Relaxed structures: Pm-3m TaIr3(111) on Fddd TiSi2(001)

3 cells of TaIr3(111) on 4 of TiSi2(001), with [11-2] along [110]; the film is strained by +0.4% and −0.2% in the plane and +0.1% along its normal. The learned potential PET-MAD placed the film on the substrate, for up to three pairs of terminations. DFT then relaxed up to 6 Å on each side of the interface, with the rest of the substrate held and the rest of the film rigid, and the same atoms of each slab alone.

The interface (54 Ir, 48 Si, 18 Ta and 24 Ti atoms), relaxed in r2SCAN+rVV10:
144
Lattice="9.513 0 0 4.7149 8.2623 0 0 0 38.4" pbc="T T F"
Ti 7.11 4.13 7.246
Ti 11.866 4.13 7.246
Ti 9.467 8.261 7.246
Ti 14.224 8.261 7.246
Si 2.381 1.488 7.268
Si 7.138 1.488 7.268
Si 4.732 2.642 7.27
Si 9.489 2.642 7.27
Si 4.739 5.619 7.268
Si 9.495 5.619 7.268
Si 7.09 6.773 7.27
Si 11.846 6.773 7.27
Ti 2.377 -0.001 9.349
Ti 7.134 -0.001 9.349
Ti 4.735 4.131 9.349
Ti 9.491 4.131 9.349
Si 4.777 1.376 9.377
Si 9.534 1.376 9.377
Si 2.334 2.752 9.376
Si 7.091 2.752 9.376
Si 7.135 5.507 9.377
Si 11.891 5.507 9.377
Si 4.692 6.883 9.376
Si 9.448 6.883 9.376
Si 1.158 0.661 11.482
Si 5.915 0.661 11.482
Ti 3.556 2.065 11.484
Ti 8.313 2.065 11.484
Si 5.951 3.47 11.482
Si 10.708 3.47 11.482
Si 3.515 4.792 11.482
Si 8.272 4.792 11.482
Ti 5.913 6.197 11.484
Ti 10.67 6.197 11.484
Si 8.309 7.601 11.482
Si 13.065 7.601 11.482
Si 3.537 0.662 13.608
Si 8.293 0.662 13.608
Ti 1.185 2.074 13.593
Ti 5.942 2.071 13.593
Si 3.599 3.474 13.603
Si 8.351 3.474 13.605
Si 5.898 4.794 13.612
Si 10.651 4.8 13.612
Ti 3.542 6.202 13.592
Ti 8.297 6.2 13.604
Si 5.95 7.608 13.603
Si 10.699 7.611 13.602
Si 2.42 1.438 15.711
Si 7.168 1.425 15.721
Si 4.731 2.733 15.706
Si 9.469 2.721 15.719
Si 4.771 5.555 15.713
Si 9.526 5.557 15.734
Si 11.831 6.843 15.692
Si 7.07 6.862 15.717
Ti 4.777 0.026 15.776
Ti 2.381 4.142 15.761
Ti 7.132 4.138 15.767
Ti 4.726 8.259 15.77
Ti 2.277 0.034 17.744
Ti 11.749 8.243 17.744
Ti 4.691 4.147 17.753
Ti 9.437 4.141 17.818
Si 9.431 1.323 17.949
Si 7.066 2.72 17.945
Si 2.261 2.768 17.928
Si 7.091 5.519 17.939
Si 11.807 5.489 17.928
Si 9.384 6.914 17.936
Si 4.683 1.282 18.068
Si 4.622 6.949 18.06
Ir 3.813 2.732 19.889
Ir 8.58 2.713 19.941
Ir 3.802 5.446 19.931
Ir 6.194 6.856 19.931
Ir 6.225 1.328 19.96
Ir 10.948 4.099 19.987
Ir 8.562 5.478 19.964
Ir 8.531 8.205 20.001
Ir 13.284 8.236 20.003
Ta 1.453 1.342 20.164
Ta 6.183 4.094 20.179
Ta 10.936 6.842 20.151
Ta 4.612 1.342 22.234
Ir 4.58 4.096 22.249
Ta 9.353 4.097 22.217
Ta 4.584 6.854 22.235
Ir 9.363 1.345 22.278
Ir 2.232 2.737 22.276
Ir 6.997 2.715 22.271
Ir 6.984 5.481 22.274
Ir 11.73 5.461 22.277
Ir 9.337 6.849 22.281
Ir 6.956 8.211 22.264
Ir 11.711 8.248 22.268
Ir 3.029 1.346 24.499
Ir 5.396 2.727 24.497
Ir 10.155 2.732 24.502
Ir 7.772 4.105 24.51
Ir 5.379 5.485 24.487
Ir 10.143 5.481 24.51
Ir 12.515 6.863 24.5
Ir 5.371 8.233 24.501
Ir 10.124 8.243 24.495
Ta 7.784 1.352 24.561
Ta 3.014 4.105 24.562
Ta 7.757 6.858 24.563
Ta 1.439 1.355 26.748
Ir 6.196 1.355 26.75
Ir 3.81 2.734 26.75
Ir 8.567 2.732 26.747
Ta 6.181 4.109 26.748
Ir 10.938 4.109 26.75
Ir 3.797 5.487 26.747
Ir 8.553 5.488 26.75
Ir 6.168 6.863 26.75
Ta 10.924 6.863 26.748
Ir 8.54 8.241 26.747
Ir 13.295 8.242 26.75
Ir 9.367 1.356 28.996
Ir 2.226 2.733 28.995
Ir 6.981 2.732 28.996
Ir 4.596 4.11 28.996
Ir 6.968 5.487 28.995
Ir 11.724 5.486 28.996
Ir 9.339 6.864 28.996
Ir 6.954 8.24 28.996
Ir 11.711 8.241 28.995
Ta 4.607 1.358 29.066
Ta 9.35 4.113 29.066
Ta 4.579 6.867 29.066
Ir 5.399 0 31.194
Ir 3.046 1.356 31.194
Ta 7.783 1.354 31.156
Ir 5.389 2.715 31.193
Ir 10.142 2.754 31.194
Ta 3.013 4.108 31.156
Ir 7.789 4.11 31.194
Ir 5.371 5.508 31.194
Ir 10.131 5.469 31.193
Ta 7.755 6.862 31.156
Ir 12.532 6.864 31.194
Ir 5.361 8.223 31.193

The strained slab of Pm-3m TaIr3(111) alone (54 Ir and 18 Ta atoms), relaxed in r2SCAN+rVV10:
72
Lattice="9.513 0 0 4.7149 8.2623 0 0 0 25.6" pbc="T T F"
Ir 3.873 0.02 7.248
Ir 6.193 1.368 7.248
Ir 8.615 2.774 7.248
Ir 10.936 4.122 7.248
Ir 3.845 5.528 7.248
Ir 6.165 6.876 7.248
Ta 1.471 1.367 7.264
Ir 3.861 2.712 7.25
Ta 6.213 4.122 7.264
Ir 8.604 5.466 7.251
Ta 10.956 6.876 7.264
Ir 13.346 8.22 7.251
Ir 2.262 0.004 9.44
Ta 4.642 1.366 9.367
Ir 9.403 1.372 9.435
Ir 2.25 2.743 9.435
Ir 7.005 2.758 9.44
Ir 4.633 4.126 9.435
Ta 9.385 4.12 9.367
Ir 6.993 5.497 9.435
Ir 11.748 5.512 9.44
Ta 4.615 6.874 9.367
Ir 9.375 6.88 9.435
Ir 11.736 8.251 9.435
Ir 0.677 0.002 11.674
Ir 5.435 0.001 11.675
Ir 3.05 1.38 11.674
Ta 7.807 1.376 11.701
Ir 5.42 2.756 11.674
Ir 10.178 2.755 11.675
Ta 3.037 4.131 11.701
Ir 7.793 4.134 11.674
Ir 5.408 5.509 11.675
Ir 10.162 5.51 11.674
Ta 7.779 6.885 11.701
Ir 12.535 6.888 11.674
Ir 3.848 0.004 13.916
Ir 8.604 0.006 13.918
Ta 1.462 1.381 13.917
Ir 6.219 1.381 13.918
Ir 3.833 2.76 13.918
Ir 8.591 2.758 13.916
Ta 6.205 4.135 13.917
Ir 10.961 4.135 13.918
Ir 3.82 5.513 13.916
Ir 8.576 5.514 13.918
Ir 6.191 6.889 13.918
Ta 10.947 6.889 13.917
Ir 2.262 0.004 16.165
Ir 7.019 0.005 16.163
Ta 4.63 1.385 16.235
Ir 9.39 1.382 16.165
Ir 2.249 2.759 16.163
Ir 7.005 2.758 16.165
Ir 4.62 4.136 16.165
Ta 9.373 4.139 16.235
Ir 6.992 5.513 16.163
Ir 11.747 5.512 16.165
Ta 4.602 6.893 16.235
Ir 9.362 6.891 16.165
Ta 7.806 1.38 18.324
Ta 3.036 4.134 18.324
Ta 7.779 6.889 18.324
Ir 5.422 0.026 18.362
Ir 3.07 1.382 18.363
Ir 5.412 2.741 18.362
Ir 10.165 2.78 18.362
Ir 7.812 4.136 18.363
Ir 5.395 5.534 18.362
Ir 10.155 5.496 18.362
Ir 12.555 6.89 18.363
Ir 5.384 8.25 18.362
